Relaxed structures from a DFT study of Cu substituting for Si at the coincidence interface of Si-terminated CoSi2(111) with β-Si3N4(0001)

They can include metastable forms and reference structures, such as a clean host or a free molecule. Learned potentials proposed many of the starting structures, and made any amorphous part.

A periodic cell (Co32CuSi63), relaxed in r2SCAN:
96
Lattice="10.6311 0 0 0 10.6311 0 0 0 10.6311" pbc="T T T"
Cu 5.355 2.624 0.036
Co 7.877 2.611 0.047
Co 2.754 2.659 0.002
Co 5.321 5.223 0.002
Co 0 5.289 0.005
Co 2.691 7.977 0.006
Co 5.37 0.104 0.051
Si 1.35 1.33 1.33
Si 9.339 1.348 1.314
Si 1.346 3.989 1.329
Si 9.299 3.98 1.332
Si 3.99 6.633 1.33
Si 6.648 6.628 1.329
Si 1.319 6.656 1.335
Si 9.313 6.652 1.321
Si 1.328 9.299 1.321
Si 3.998 9.309 1.333
Si 6.633 9.27 1.316
Si 9.274 9.334 1.304
Si 3.917 1.234 1.43
Si 3.913 4.064 1.416
Si 6.747 4.063 1.429
Co 7.858 0.119 2.539
Co 5.365 2.614 2.557
Co 0.024 2.666 2.646
Co 5.313 7.954 2.646
Co 10.593 8.017 2.644
Co 2.64 5.337 2.695
Co 8.02 5.356 2.7
Co 2.624 10.591 2.701
Si 9.27 1.355 3.949
Si 9.227 9.385 3.91
Si 1.329 1.343 3.996
Si 3.999 1.325 3.979
Si 6.631 1.348 4.02
Si 1.335 3.984 4.003
Si 4.024 3.956 3.963
Si 6.653 3.98 3.978
Si 9.319 3.982 4.002
Si 3.991 6.642 4.003
Si 1.305 6.675 3.98
Si 6.638 6.652 3.996
Si 9.323 6.673 4.003
Si 1.302 9.287 4
Si 3.998 9.292 4.002
Si 6.624 9.335 3.952
Co 5.313 0.015 5.335
Co 10.59 0.018 5.272
Co 2.691 2.654 5.314
Co 7.965 2.667 5.335
Co 0.005 5.319 5.317
Co 5.325 5.288 5.312
Co 2.658 7.976 5.315
Co 7.962 8.017 5.273
Si 1.32 1.32 6.629
Si 9.312 1.343 6.643
Si 1.328 3.977 6.641
Si 9.325 3.983 6.645
Si 1.317 6.662 6.627
Si 4.003 6.652 6.64
Si 6.657 6.656 6.63
Si 9.297 6.675 6.618
Si 1.307 9.316 6.62
Si 3.993 9.284 6.644
Si 6.638 9.299 6.641
Si 9.32 9.287 6.61
Si 3.992 1.335 6.66
Si 6.65 1.33 6.659
Si 3.994 3.985 6.651
Si 6.646 3.989 6.659
Co 2.63 5.35 7.941
Co 8.019 10.59 7.936
Co 0.003 2.653 8.002
Co 8.014 5.335 7.952
Co 0.003 7.977 7.969
Co 5.325 7.976 8.002
Co 2.644 10.597 7.954
Co 5.321 2.659 8.067
Si 3.916 1.244 9.227
Si 6.748 1.234 9.227
Si 3.907 4.073 9.22
Si 6.736 4.063 9.225
Si 1.348 1.334 9.304
Si 9.3 1.324 9.309
Si 1.341 3.986 9.304
Si 9.28 3.954 9.337
Si 3.994 6.636 9.305
Si 6.647 6.632 9.303
Si 9.324 6.642 9.3
Si 1.327 6.653 9.316
Si 1.335 9.284 9.303
Si 4.027 9.331 9.339
Si 6.653 9.309 9.309
Si 9.32 9.292 9.31
Co 0.025 0.014 10.625
Co 7.965 7.954 10.624

A periodic cell (Co20CuN32Si63), relaxed in r2SCAN with the first 26 atoms held:
116
Lattice="7.5171 0 0 -3.7586 6.51 0 3.7586 -2.17 27.2728" pbc="T T T"
Si 3.755 2.171 0.519
Si 0.167 2.176 0.615
Si -1.964 5.275 0.615
Si 1.785 5.571 0.615
Si 9.728 -1.459 23.218
Si 5.142 -1.187 23.218
Si 7.67 2.648 23.218
N -0.004 4.341 23.22
N 2.367 0.247 23.263
N 6.115 1.931 23.263
N 2.783 4.335 23.263
N 8.937 -1.884 24.659
N 5.17 -0.29 24.659
N 8.434 2.176 24.659
Si 2.268 1.125 24.775
Si 5.404 1.406 24.775
N 3.755 2.171 24.774
Si 3.593 3.982 24.775
Si 9.295 -1.256 26.278
Si 5.535 -0.913 26.278
Si 7.711 2.172 26.278
Si 3.755 2.171 26.638
Co 7.246 -2.151 27.038
Co 9.51 0.845 27.038
Co 5.784 1.308 27.038
Co -0.004 4.341 27.212
Si 3.697 0.022 2.106
Si 5.642 3.208 2.107
Si 1.913 3.297 2.106
Si 7.511 0.007 2.199
Co 0.043 2.187 2.872
Co 3.753 2.176 2.873
Co -1.903 5.387 2.874
Co 1.84 5.471 2.87
Si 1.89 1.071 3.661
Si 5.646 1.119 3.655
Si 3.724 4.348 3.652
Si -0.007 4.35 3.652
Si -0.013 2.181 5.181
Si 3.743 2.179 5.184
Si -1.897 5.437 5.183
Si 1.859 5.438 5.178
Co 5.622 1.089 5.944
Co -0.016 4.352 5.948
Co 3.741 4.353 5.938
Co 1.861 1.104 5.955
Si 3.733 0.013 6.723
Si 7.503 0.013 6.72
Si 1.865 3.28 6.722
Si 5.622 3.26 6.704
Si 5.593 1.083 8.231
Si 3.757 4.369 8.225
Si 1.84 1.145 8.254
Si -0.023 4.358 8.252
Co 3.676 0.013 9.037
Co 7.5 0.022 9.029
Co 5.628 3.241 8.969
Co 1.886 3.343 9.043
Si 0.017 2.185 9.818
Si 3.76 2.194 9.757
Si -1.941 5.37 9.812
Si 1.846 5.532 9.79
Si 3.542 -0.019 11.282
Cu 5.712 2.971 11.318
Si 1.929 3.517 11.266
Si 7.495 0.013 11.382
Co 3.537 2.146 12.033
Co 5.486 -0.801 12.141
Co 0.423 2.121 12.177
Co 5.442 5.189 12.169
Si -0.046 4.309 12.517
Si 5.781 1.294 12.888
Si 3.528 4.376 12.911
Si 1.933 0.763 12.957
Si 5.224 -1.122 14.397
Si 0.198 2.518 14.411
N 0.004 4.318 14.404
Si 5.873 5.053 14.424
N 6.119 1.881 14.521
N 2.823 4.338 14.527
N 2.37 0.237 14.562
N 5.144 -0.25 15.917
N 0.988 2.157 15.929
N 3.764 2.159 15.948
N 5.152 4.554 15.932
Si 2.385 1.167 15.98
Si 5.314 1.454 15.956
Si 3.591 3.851 15.964
Si 5.136 -1.162 17.383
N 2.36 0.213 17.421
N 6.146 1.917 17.405
Si 0.193 2.628 17.389
N 0.001 4.329 17.371
N 2.774 4.347 17.408
Si 5.949 5.013 17.394
N 5.155 -0.226 18.848
Si 2.384 1.138 18.878
Si 5.333 1.486 18.868
N 0.991 2.147 18.854
N 3.758 2.163 18.874
Si 3.556 3.865 18.872
N 5.127 4.566 18.855
Si 9.699 -1.497 20.315
Si 5.131 -1.149 20.311
N 2.36 0.215 20.339
N 6.144 1.931 20.331
Si 7.715 2.634 20.312
N -0.002 4.336 20.305
N 2.765 4.35 20.333
N 5.16 -0.229 21.774
Si 2.376 1.156 21.797
Si 5.323 1.48 21.795
N 0.977 2.153 21.777
N 3.756 2.169 21.807
Si 3.568 3.87 21.797
N 5.13 4.582 21.777

A periodic cell (Co20CuN32Si63), relaxed in r2SCAN with the first 26 atoms held:
116
Lattice="7.5171 0 0 -3.7586 6.51 0 3.7586 -2.17 27.2728" pbc="T T T"
Si 3.755 2.171 0.519
Si 0.167 2.176 0.615
Si -1.964 5.275 0.615
Si 1.785 5.571 0.615
Si 9.728 -1.459 23.218
Si 5.142 -1.187 23.218
Si 7.67 2.648 23.218
N -0.004 4.341 23.22
N 2.367 0.247 23.263
N 6.115 1.931 23.263
N 2.783 4.335 23.263
N 8.937 -1.884 24.659
N 5.17 -0.29 24.659
N 8.434 2.176 24.659
Si 2.268 1.125 24.775
Si 5.404 1.406 24.775
N 3.755 2.171 24.774
Si 3.593 3.982 24.775
Si 9.295 -1.256 26.278
Si 5.535 -0.913 26.278
Si 7.711 2.172 26.278
Si 3.755 2.171 26.638
Co 7.246 -2.151 27.038
Co 9.51 0.845 27.038
Co 5.784 1.308 27.038
Co -0.004 4.341 27.212
Si 3.704 0.014 2.108
Si 5.646 3.204 2.108
Si 1.916 3.29 2.108
Si 7.514 0 2.201
Co 0.047 2.182 2.873
Co 3.759 2.169 2.869
Co -1.897 5.379 2.874
Co 1.846 5.462 2.874
Si 1.896 1.064 3.658
Si 5.652 1.113 3.658
Si 0 4.343 3.661
Si 3.731 4.339 3.659
Si -0.001 2.172 5.184
Si 3.755 2.169 5.178
Si -1.881 5.42 5.185
Si 1.873 5.424 5.185
Co 1.876 1.09 5.946
Co 5.63 1.081 5.947
Co 3.759 4.336 5.948
Co -0.003 4.339 5.964
Si 3.745 0.003 6.731
Si 7.514 0 6.703
Si 5.636 3.244 6.729
Si 1.881 3.261 6.73
Si 1.863 1.114 8.236
Si 5.612 1.059 8.236
Si 3.788 4.335 8.237
Si -0.004 4.337 8.261
Co 7.514 0.002 8.998
Co 5.665 3.205 9.047
Co 1.907 3.307 9.048
Co 3.696 -0.001 9.051
Si 3.757 2.172 9.737
Si 0.06 2.152 9.797
Si -1.932 5.382 9.799
Si 1.866 5.49 9.796
Si 3.55 -0.08 11.315
Si 7.506 -0.002 11.336
Si 5.791 3.116 11.313
Si 1.906 3.462 11.312
Co 3.752 2.164 11.99
Co 5.576 -0.742 12.146
Co 0.322 2.039 12.147
Co 5.352 5.203 12.149
Cu -0.01 4.336 12.392
Si 1.96 0.831 12.94
Si 5.803 1.283 12.938
Si 3.49 4.384 12.94
Si 5.176 -1.144 14.407
Si 0.17 2.585 14.407
Si 5.903 5.058 14.408
N 2.388 0.26 14.531
N 6.084 1.938 14.53
N -0.009 4.336 14.503
N 2.78 4.301 14.531
N 5.157 -0.237 15.918
N 0.966 2.152 15.918
N 5.129 4.587 15.919
Si 2.37 1.174 15.967
Si 5.302 1.467 15.966
N 3.751 2.167 15.964
Si 3.581 3.86 15.967
Si 5.128 -1.153 17.384
N 2.356 0.22 17.412
N 6.137 1.932 17.411
Si 0.188 2.636 17.383
N -0.007 4.338 17.389
N 2.763 4.351 17.412
Si 5.939 5.02 17.384
N 5.152 -0.218 18.852
Si 2.38 1.142 18.871
Si 5.328 1.494 18.871
N 0.986 2.15 18.851
N 3.753 2.169 18.881
Si 3.549 3.871 18.872
N 5.12 4.574 18.852
Si 9.696 -1.494 20.31
Si 5.127 -1.145 20.31
N 2.358 0.218 20.335
N 6.141 1.936 20.334
Si 7.713 2.637 20.309
N -0.005 4.34 20.31
N 2.761 4.354 20.336
N 5.158 -0.227 21.777
Si 2.374 1.157 21.794
Si 5.321 1.482 21.794
N 0.976 2.153 21.777
N 3.754 2.17 21.812
Si 3.567 3.871 21.794
N 5.129 4.585 21.778

A periodic cell (Co20CuN32Si63), relaxed in r2SCAN with the first 26 atoms held:
116
Lattice="7.5171 0 0 -3.7586 6.51 0 3.7586 -2.17 27.2728" pbc="T T T"
Si 3.755 2.171 0.519
Si 0.167 2.176 0.615
Si -1.964 5.275 0.615
Si 1.785 5.571 0.615
Si 9.728 -1.459 23.218
Si 5.142 -1.187 23.218
Si 7.67 2.648 23.218
N -0.004 4.341 23.22
N 2.367 0.247 23.263
N 6.115 1.931 23.263
N 2.783 4.335 23.263
N 8.937 -1.884 24.659
N 5.17 -0.29 24.659
N 8.434 2.176 24.659
Si 2.268 1.125 24.775
Si 5.404 1.406 24.775
N 3.755 2.171 24.774
Si 3.593 3.982 24.775
Si 9.295 -1.256 26.278
Si 5.535 -0.913 26.278
Si 7.711 2.172 26.278
Si 3.755 2.171 26.638
Co 7.246 -2.151 27.038
Co 9.51 0.845 27.038
Co 5.784 1.308 27.038
Co -0.004 4.341 27.212
Si 3.703 0.017 2.106
Si 5.645 3.204 2.107
Si 1.916 3.29 2.106
Si 7.514 0.002 2.202
Co 0.047 2.184 2.872
Co 3.758 2.171 2.868
Co -1.897 5.38 2.873
Co 1.844 5.464 2.872
Si 1.895 1.064 3.658
Si 5.652 1.115 3.659
Si 0 4.344 3.655
Si 3.73 4.342 3.659
Si 0 2.173 5.179
Si 3.755 2.171 5.173
Si -1.884 5.422 5.18
Si 1.873 5.428 5.179
Co 1.87 1.085 5.948
Co 5.638 1.082 5.947
Co 3.757 4.346 5.948
Co -0.003 4.342 5.96
Si 3.749 0.008 6.711
Si 7.513 0.001 6.735
Si 5.632 3.247 6.709
Si 1.884 3.259 6.709
Si 1.859 1.109 8.232
Si 5.618 1.062 8.231
Si 3.781 4.343 8.232
Si -0.004 4.34 8.256
Co 3.705 -0.005 9.024
Co 7.513 0.004 9.034
Co 5.663 3.218 9.018
Co 1.897 3.301 9.018
Si 3.757 2.174 9.679
Si 0.045 2.17 9.789
Si -1.911 5.388 9.791
Si 1.859 5.468 9.789
Si 3.582 -0.009 11.289
Si 5.71 3.111 11.286
Si 1.948 3.392 11.285
Cu 7.506 -0.005 11.396
Co 3.75 2.163 11.93
Co 5.495 -0.873 12.145
Co 0.242 2.172 12.145
Co 5.505 5.199 12.147
Si -0.01 4.336 12.543
Si 1.988 0.942 12.907
Si 5.689 1.255 12.908
Si 3.569 4.3 12.906
Si 5.243 -1.131 14.41
Si 0.146 2.521 14.41
N -0.01 4.336 14.398
Si 5.857 5.109 14.41
N 2.342 0.292 14.525
N 6.076 1.885 14.526
N 2.829 4.322 14.525
N 5.143 -0.251 15.921
N 0.96 2.171 15.921
N 5.148 4.582 15.922
Si 2.362 1.186 15.968
Si 5.293 1.456 15.969
N 3.75 2.167 15.971
Si 3.594 3.86 15.968
Si 5.131 -1.16 17.39
N 2.348 0.226 17.41
N 6.134 1.924 17.41
Si 0.179 2.636 17.389
N -0.008 4.338 17.375
N 2.771 4.354 17.411
Si 5.942 5.027 17.389
N 5.149 -0.221 18.851
Si 2.377 1.145 18.873
Si 5.326 1.49 18.874
N 0.984 2.154 18.851
N 3.752 2.169 18.881
Si 3.552 3.871 18.874
N 5.123 4.573 18.852
Si 9.696 -1.492 20.312
Si 5.127 -1.146 20.313
N 2.355 0.219 20.334
N 6.141 1.934 20.334
Si 7.711 2.637 20.312
N -0.006 4.34 20.306
N 2.763 4.355 20.335
N 5.157 -0.227 21.776
Si 2.374 1.157 21.796
Si 5.321 1.482 21.797
N 0.976 2.154 21.776
N 3.754 2.17 21.809
Si 3.567 3.871 21.797
N 5.129 4.584 21.776

A periodic cell (Co20CuN32Si63), relaxed in r2SCAN with the first 26 atoms held:
116
Lattice="7.5171 0 0 -3.7586 6.51 0 3.7586 -2.17 27.2728" pbc="T T T"
Si 3.755 2.171 0.519
Si 0.167 2.176 0.615
Si -1.964 5.275 0.615
Si 1.785 5.571 0.615
Si 9.728 -1.459 23.218
Si 5.142 -1.187 23.218
Si 7.67 2.648 23.218
N -0.004 4.341 23.22
N 2.367 0.247 23.263
N 6.115 1.931 23.263
N 2.783 4.335 23.263
N 8.937 -1.884 24.659
N 5.17 -0.29 24.659
N 8.434 2.176 24.659
Si 2.268 1.125 24.775
Si 5.404 1.406 24.775
N 3.755 2.171 24.774
Si 3.593 3.982 24.775
Si 9.295 -1.256 26.278
Si 5.535 -0.913 26.278
Si 7.711 2.172 26.278
Si 3.755 2.171 26.638
Co 7.246 -2.151 27.038
Co 9.51 0.845 27.038
Co 5.784 1.308 27.038
Co -0.004 4.341 27.212
Si 3.728 0.02 2.108
Si 5.675 3.207 2.108
Si 1.945 3.293 2.104
Si 7.547 0.002 2.202
Co 0.081 2.183 2.87
Co 3.789 2.172 2.873
Co -1.865 5.383 2.877
Co 1.877 5.469 2.871
Si 1.931 1.068 3.662
Si 5.688 1.118 3.655
Si 0.037 4.345 3.656
Si 3.764 4.342 3.657
Si 0.061 2.177 5.177
Si 3.812 2.177 5.184
Si -1.825 5.425 5.186
Si 1.933 5.434 5.183
Co 5.702 1.096 5.942
Co 3.817 4.345 5.949
Co 1.932 1.096 5.954
Co 0.061 4.341 5.955
Si 3.818 0.011 6.702
Si 7.578 0.004 6.72
Si 1.946 3.269 6.736
Si 5.701 3.259 6.722
Si 1.954 1.124 8.25
Si 5.719 1.076 8.229
Si 3.857 4.345 8.237
Si 0.091 4.343 8.258
Co 3.833 0.018 8.994
Co 7.602 0.01 9.029
Co 5.747 3.222 9.04
Co 1.997 3.312 9.068
Si 3.847 2.162 9.747
Si -1.787 5.432 9.689
Si 0.142 2.168 9.827
Si 1.95 5.499 9.811
Si 3.683 0.025 11.266
Si 5.786 3.11 11.31
Si 2.053 3.474 11.346
Si 7.548 0.026 11.391
Co -1.911 5.265 11.932
Co 3.793 2.145 12.015
Co 5.544 -0.826 12.172
Co 0.317 2.178 12.153
Si 0.032 4.358 12.53
Si 1.973 0.874 12.867
Si 5.819 1.245 12.916
Cu 3.771 4.427 13.023
Si 0.139 2.559 14.414
N -0.114 4.355 14.379
Si 5.732 5.067 14.39
Si 5.172 -1.145 14.451
N 2.263 0.26 14.491
N 6.072 1.88 14.528
N 2.657 4.251 14.566
N 5.076 -0.239 15.938
Si 2.322 1.167 15.942
N 0.923 2.161 15.92
N 3.705 2.155 15.949
N 5.07 4.574 15.933
Si 5.253 1.463 15.967
Si 3.505 3.853 15.955
Si 5.089 -1.163 17.398
N 2.308 0.218 17.395
N 6.098 1.923 17.408
Si 0.146 2.631 17.386
N -0.051 4.332 17.366
N 2.722 4.344 17.432
Si 5.894 5.018 17.381
N 0.955 2.147 18.846
N 5.117 -0.223 18.86
Si 2.35 1.138 18.859
Si 5.297 1.488 18.874
N 3.723 2.164 18.879
Si 3.523 3.868 18.876
N 5.095 4.569 18.858
Si 9.679 -1.495 20.308
Si 5.11 -1.149 20.317
N 2.338 0.217 20.328
N 6.122 1.933 20.332
Si 7.694 2.633 20.309
N -0.022 4.336 20.308
N 2.745 4.352 20.345
N 5.147 -0.228 21.78
Si 2.365 1.155 21.789
Si 5.312 1.481 21.797
N 0.965 2.15 21.773
N 3.745 2.168 21.812
Si 3.561 3.87 21.795
N 5.123 4.583 21.781

A slab (Co20CuN32Si63), relaxed in r2SCAN with the first 26 atoms held:
116
Lattice="7.5171 0 0 -3.7586 6.51 0 0 0 38.84" pbc="T T F"
Si 0.153 2.648 15.513
N -0.004 4.341 15.516
Si -1.548 5.051 15.513
Si 1.383 5.323 15.513
N 2.367 0.247 15.559
N 6.115 1.93 15.559
N 2.783 4.335 15.559
N 0.917 2.176 16.954
N -2.339 4.626 16.954
N 1.41 6.22 16.954
Si 2.268 1.125 17.071
Si 5.404 1.406 17.071
N 3.755 2.171 17.07
Si 3.593 3.981 17.071
Si 0.194 2.171 18.574
Si -1.982 5.254 18.574
Si 1.775 5.597 18.574
Si 3.755 2.171 18.934
Co 1.993 0.845 19.334
Co 5.784 1.308 19.334
Co 3.487 4.359 19.334
Co -0.004 4.341 19.508
Si 7.513 0.001 20.088
Si 3.926 0.006 20.184
Si 1.795 3.105 20.184
Si 5.544 3.401 20.184
N -0.004 4.341 6.495
N 2.315 0.265 6.723
N 6.125 1.877 6.723
N 2.824 4.37 6.723
Si -0.03 2.67 6.976
Si -1.438 5.198 6.977
Si 1.456 5.154 6.977
Si 2.369 1.163 8.143
Si 5.32 1.474 8.143
Si 3.575 3.875 8.143
N 3.755 2.171 8.184
N 1.012 2.252 8.243
N -2.321 4.505 8.243
N 1.297 6.265 8.243
N 2.315 0.241 9.671
N 6.145 1.888 9.671
Si 0.178 2.627 9.722
N -0.004 4.341 9.677
N 2.804 4.382 9.671
Si -1.579 5.04 9.723
Si 1.389 5.355 9.723
Si 2.382 1.146 11.143
Si 5.329 1.494 11.143
N 3.755 2.171 11.147
Si 3.554 3.872 11.143
N 0.991 2.161 11.163
N -2.389 4.569 11.164
N 1.386 6.292 11.164
N 2.36 0.224 12.618
N 6.138 1.936 12.618
Si 0.191 2.637 12.617
N -0.004 4.341 12.608
N 2.766 4.352 12.618
Si -1.577 5.023 12.617
Si 1.374 5.361 12.617
Si 2.376 1.156 14.086
Si 5.323 1.484 14.086
N 0.975 2.151 14.074
N 3.755 2.171 14.098
Si 3.565 3.872 14.086
N -2.389 4.587 14.074
N 1.403 6.284 14.074
Si 1.885 1.034 21.673
Si 5.675 1.13 21.671
Si 3.7 4.363 21.671
Si -0.005 4.347 21.768
Co 3.806 0.013 22.445
Co 7.512 0.004 22.445
Co 1.855 3.21 22.443
Co 5.601 3.303 22.445
Si -0.036 2.17 23.232
Si 3.755 2.173 23.221
Si 1.892 5.403 23.227
Si -1.87 5.458 23.228
Si -0.006 0.011 24.753
Si 3.762 0.011 24.752
Si 1.868 3.255 24.751
Si 5.627 3.271 24.752
Co -0.014 2.18 25.523
Co 3.752 2.179 25.52
Co -1.88 5.443 25.523
Co 1.876 5.428 25.52
Si 1.869 1.1 26.28
Si 5.631 1.091 26.279
Si -0.005 4.35 26.283
Si 3.757 4.352 26.272
Si -0.009 2.184 27.819
Si 3.751 2.187 27.819
Si -1.885 5.442 27.82
Si 1.874 5.439 27.818
Co 1.876 1.099 28.593
Co 5.624 1.095 28.592
Co -0.006 4.358 28.598
Co 3.754 4.354 28.574
Si 7.51 0.009 29.328
Si 1.879 3.272 29.327
Si 5.627 3.269 29.327
Si 3.75 0.013 29.372
Si 1.88 1.105 30.898
Si 5.623 1.105 30.896
Si -0.007 4.374 30.906
Si 3.752 4.365 30.875
Co 1.897 3.292 31.599
Co 5.607 3.292 31.599
Co 3.751 6.509 31.6
Co 3.751 0.025 31.653
Cu -0.007 2.195 32.297
Si 3.752 2.203 32.263
Si -1.897 5.442 32.262
Si 1.883 5.442 32.264

A slab (Co20CuN32Si63), relaxed in r2SCAN with the first 26 atoms held:
116
Lattice="7.5171 0 0 -3.7586 6.51 0 0 0 38.84" pbc="T T F"
Si 0.153 2.648 15.513
N -0.004 4.341 15.516
Si -1.548 5.051 15.513
Si 1.383 5.323 15.513
N 2.367 0.247 15.559
N 6.115 1.93 15.559
N 2.783 4.335 15.559
N 0.917 2.176 16.954
N -2.339 4.626 16.954
N 1.41 6.22 16.954
Si 2.268 1.125 17.071
Si 5.404 1.406 17.071
N 3.755 2.171 17.07
Si 3.593 3.981 17.071
Si 0.194 2.171 18.574
Si -1.982 5.254 18.574
Si 1.775 5.597 18.574
Si 3.755 2.171 18.934
Co 1.993 0.845 19.334
Co 5.784 1.308 19.334
Co 3.487 4.359 19.334
Co -0.004 4.341 19.508
Si 7.513 0.001 20.088
Si 3.926 0.006 20.184
Si 1.795 3.105 20.184
Si 5.544 3.401 20.184
N -0.004 4.34 6.497
N 2.316 0.265 6.725
N 6.125 1.877 6.725
N 2.824 4.37 6.725
Si -0.029 2.67 6.978
Si -1.438 5.198 6.978
Si 1.456 5.154 6.978
Si 2.369 1.163 8.145
Si 5.32 1.474 8.145
Si 3.575 3.875 8.145
N 3.755 2.171 8.187
N 1.012 2.252 8.244
N -2.32 4.505 8.244
N 1.297 6.265 8.244
N 2.315 0.241 9.673
N 6.146 1.888 9.673
Si 0.178 2.627 9.724
N -0.004 4.34 9.679
N 2.804 4.382 9.673
Si -1.579 5.04 9.724
Si 1.389 5.355 9.724
Si 2.382 1.146 11.144
Si 5.329 1.494 11.144
N 3.755 2.171 11.149
Si 3.554 3.872 11.144
N 0.991 2.161 11.165
N -2.389 4.569 11.165
N 1.386 6.292 11.165
N 2.36 0.224 12.619
N 6.138 1.936 12.619
Si 0.192 2.638 12.618
N -0.004 4.341 12.609
N 2.766 4.352 12.619
Si -1.576 5.023 12.618
Si 1.374 5.361 12.618
Si 2.377 1.156 14.087
Si 5.322 1.484 14.087
N 0.976 2.151 14.074
N 3.755 2.171 14.099
Si 3.565 3.872 14.087
N -2.39 4.587 14.075
N 1.403 6.284 14.074
Si 1.882 1.036 21.676
Si 5.673 1.133 21.671
Si 3.699 4.364 21.671
Si -0.009 4.347 21.767
Co 3.804 0.015 22.444
Co 7.508 0.005 22.444
Co 1.852 3.212 22.441
Co 5.598 3.304 22.447
Si -0.038 2.171 23.23
Si 3.751 2.175 23.225
Si 1.89 5.403 23.222
Si -1.873 5.459 23.231
Si 1.866 3.256 24.749
Si 3.758 0.013 24.752
Si 7.508 0.012 24.75
Si 5.622 3.274 24.757
Co -0.01 2.177 25.523
Co 3.741 2.178 25.524
Co 1.875 5.429 25.512
Co -1.885 5.453 25.525
Si 1.867 1.102 26.313
Si 5.628 1.095 26.27
Si -0.011 4.351 26.273
Si 3.755 4.352 26.271
Si -0.013 2.188 27.817
Si 3.747 2.188 27.82
Si -1.888 5.442 27.819
Si 1.871 5.442 27.816
Co 1.867 1.103 28.609
Co 5.625 1.098 28.57
Co -0.008 4.357 28.572
Co 3.75 4.356 28.571
Si 5.629 3.268 29.321
Si 3.757 0.008 29.358
Si 7.496 0.008 29.36
Si 1.87 3.283 29.359
Si 5.628 1.106 30.86
Si -0.003 4.37 30.863
Si 3.744 4.37 30.861
Cu 1.87 1.113 30.981
Co -1.888 3.281 31.597
Co 3.782 0.008 31.653
Co 7.474 0.007 31.655
Co 1.871 3.32 31.656
Si -0.044 2.213 32.258
Si 3.785 2.213 32.259
Si -1.889 5.414 32.254
Si 1.869 5.452 32.282

A slab (Co20CuN32Si63), relaxed in r2SCAN with the first 26 atoms held:
116
Lattice="7.5171 0 0 -3.7586 6.51 0 0 0 38.84" pbc="T T F"
Si 0.153 2.648 15.513
N -0.004 4.341 15.516
Si -1.548 5.051 15.513
Si 1.383 5.323 15.513
N 2.367 0.247 15.559
N 6.115 1.93 15.559
N 2.783 4.335 15.559
N 0.917 2.176 16.954
N -2.339 4.626 16.954
N 1.41 6.22 16.954
Si 2.268 1.125 17.071
Si 5.404 1.406 17.071
N 3.755 2.171 17.07
Si 3.593 3.981 17.071
Si 0.194 2.171 18.574
Si -1.982 5.254 18.574
Si 1.775 5.597 18.574
Si 3.755 2.171 18.934
Co 1.993 0.845 19.334
Co 5.784 1.308 19.334
Co 3.487 4.359 19.334
Co -0.004 4.341 19.508
Si 7.513 0.001 20.088
Si 3.926 0.006 20.184
Si 1.795 3.105 20.184
Si 5.544 3.401 20.184
N -0.004 4.341 6.496
N 2.316 0.265 6.723
N 6.125 1.878 6.723
N 2.824 4.37 6.723
Si -0.029 2.67 6.977
Si -1.438 5.198 6.977
Si 1.456 5.154 6.977
Si 2.369 1.163 8.143
Si 5.321 1.474 8.143
Si 3.575 3.875 8.143
N 3.755 2.171 8.186
N 1.012 2.252 8.243
N -2.32 4.505 8.243
N 1.297 6.265 8.243
N 2.315 0.241 9.672
N 6.146 1.888 9.672
Si 0.178 2.627 9.723
N -0.004 4.341 9.678
N 2.804 4.382 9.672
Si -1.579 5.04 9.723
Si 1.39 5.355 9.723
Si 2.382 1.146 11.143
Si 5.329 1.494 11.143
N 3.755 2.171 11.148
Si 3.554 3.872 11.143
N 0.991 2.161 11.164
N -2.389 4.569 11.164
N 1.386 6.292 11.164
N 2.36 0.224 12.618
N 6.138 1.936 12.618
Si 0.192 2.637 12.617
N -0.004 4.341 12.608
N 2.766 4.352 12.618
Si -1.576 5.023 12.617
Si 1.374 5.361 12.617
Si 2.377 1.156 14.087
Si 5.323 1.484 14.086
N 0.976 2.151 14.074
N 3.755 2.171 14.099
Si 3.565 3.872 14.087
N -2.39 4.587 14.074
N 1.403 6.284 14.074
Si 1.889 1.028 21.671
Si 5.679 1.125 21.672
Si 3.704 4.358 21.673
Si -0.001 4.342 21.768
Co 3.812 0.007 22.446
Co 1.859 3.205 22.444
Co 5.606 3.298 22.439
Co 3.755 6.508 22.445
Si -0.033 2.165 23.224
Si 3.76 2.17 23.217
Si 1.896 5.397 23.237
Si -1.867 5.453 23.225
Si 5.631 3.262 24.742
Si 1.875 3.249 24.756
Si 0.011 6.509 24.755
Si 3.756 6.508 24.754
Co -0.008 2.169 25.514
Co 3.758 2.171 25.515
Co -1.876 5.432 25.515
Co 1.883 5.419 25.539
Si 1.877 1.09 26.305
Si 5.637 1.085 26.279
Si 0 4.341 26.282
Si 3.763 4.344 26.282
Si 0.008 2.174 27.815
Si 3.746 2.174 27.818
Si -1.879 5.446 27.818
Si 1.881 5.432 27.837
Co 1.878 1.094 28.614
Co 5.635 1.056 28.593
Co 0.033 4.366 28.593
Co 3.728 4.365 28.594
Cu -1.876 3.263 29.313
Si 0.005 0.008 29.396
Si 3.751 0.007 29.392
Si 1.88 3.256 29.395
Si 1.878 1.1 30.908
Si 5.638 1.078 30.91
Si 0.018 4.365 30.911
Si 3.739 4.365 30.909
Co -1.88 3.27 31.609
Co 0.004 0.018 31.697
Co 3.752 0.018 31.691
Co 1.878 3.265 31.696
Si -0.017 2.196 32.307
Si 3.774 2.196 32.305
Si -1.88 5.424 32.304
Si 1.878 5.444 32.338
